Relaxed crystal structures

Be4ThN4 (I422), relaxed in r2SCAN:
{"group": "I422", "cell": {"a": 5.556, "c": 6.5}, "sites": [["Th", "2a", 0, 0, 0], ["Be", "8j", 0.3738, 0.8738, 0.25], ["N", "8j", 0.1682, 0.6682, 0.25]]}

Be4ThN4 (Cmmm), relaxed in r2SCAN:
{"group": "Cmmm", "cell": {"a": 4.14, "b": 10.067, "c": 4.153}, "sites": [["Th", "2a", 0, 0, 0], ["Be", "8m", 0.25, 0.25, 0.2585], ["N", "4i", 0, 0.3396, 0], ["N", "4j", 0, 0.1574, 0.5]]}

Be4ThN4 (I41/amd), relaxed in r2SCAN:
{"group": "I4_1/amd", "origin": 1, "cell": {"a": 4.147, "c": 20.129}, "sites": [["Th", "4a", 0, 0, 0], ["Be", "16f", 0.2582, 0.25, 0.125], ["N", "8e", 0, 0, 0.1697], ["N", "8e", 0, 0, 0.3285]]}

Be4HfN4 (P2/c), relaxed in r2SCAN:
{"group": "P2/c", "cell": {"a": 5.236, "b": 5.817, "c": 5.056, "beta": 89.83}, "sites": [["Hf", "2e", 0, 0.1685, 0.25], ["N", "4g", 0.274, 0.1172, 0.5776], ["N", "4g", 0.2956, 0.6321, 0.5893], ["Be", "4g", 0.6315, 0.1301, 0.5895], ["Be", "4g", 0.6323, 0.6131, 0.5756]]}

Be4ThN4 (P42/mmc), relaxed in r2SCAN:
{"group": "P4_2/mmc", "cell": {"a": 4.147, "c": 20.132}, "sites": [["Th", "2c", 0, 0.5, 0], ["Th", "2e", 0, 0, 0.25], ["Be", "16r", 0.2583, 0.2501, 0.125], ["N", "4g", 0, 0, 0.0802], ["N", "4h", 0.5, 0.5, 0.0787], ["N", "4i", 0, 0.5, 0.1697], ["N", "4i", 0, 0.5, 0.3285]]}

Be4PaN4 (I41/amd), relaxed in r2SCAN:
{"group": "I4_1/amd", "origin": 1, "cell": {"a": 4.113, "c": 19.755}, "sites": [["Pa", "4a", 0, 0, 0], ["Be", "16f", 0.2576, 0.25, 0.125], ["N", "8e", 0, 0, 0.171], ["N", "8e", 0, 0, 0.3276]]}

Mg4ThN4 (I4/m), relaxed in r2SCAN:
{"group": "I4/m", "cell": {"a": 8.394, "c": 3.307}, "sites": [["Th", "2a", 0, 0, 0], ["Mg", "8h", 0.3572, 0.1765, 0], ["N", "8h", 0.266, 0.4158, 0]]}

Be4TiN4 (P2/c), relaxed in r2SCAN:
{"group": "P2/c", "cell": {"a": 4.929, "b": 5.769, "c": 4.996, "beta": 89.37}, "sites": [["Ti", "2e", 0, 0.1562, 0.25], ["N", "4g", 0.2655, 0.1181, 0.5774], ["N", "4g", 0.2797, 0.6363, 0.5957], ["Be", "4g", 0.6382, 0.1301, 0.5875], ["Be", "4g", 0.6524, 0.6125, 0.5701]]}
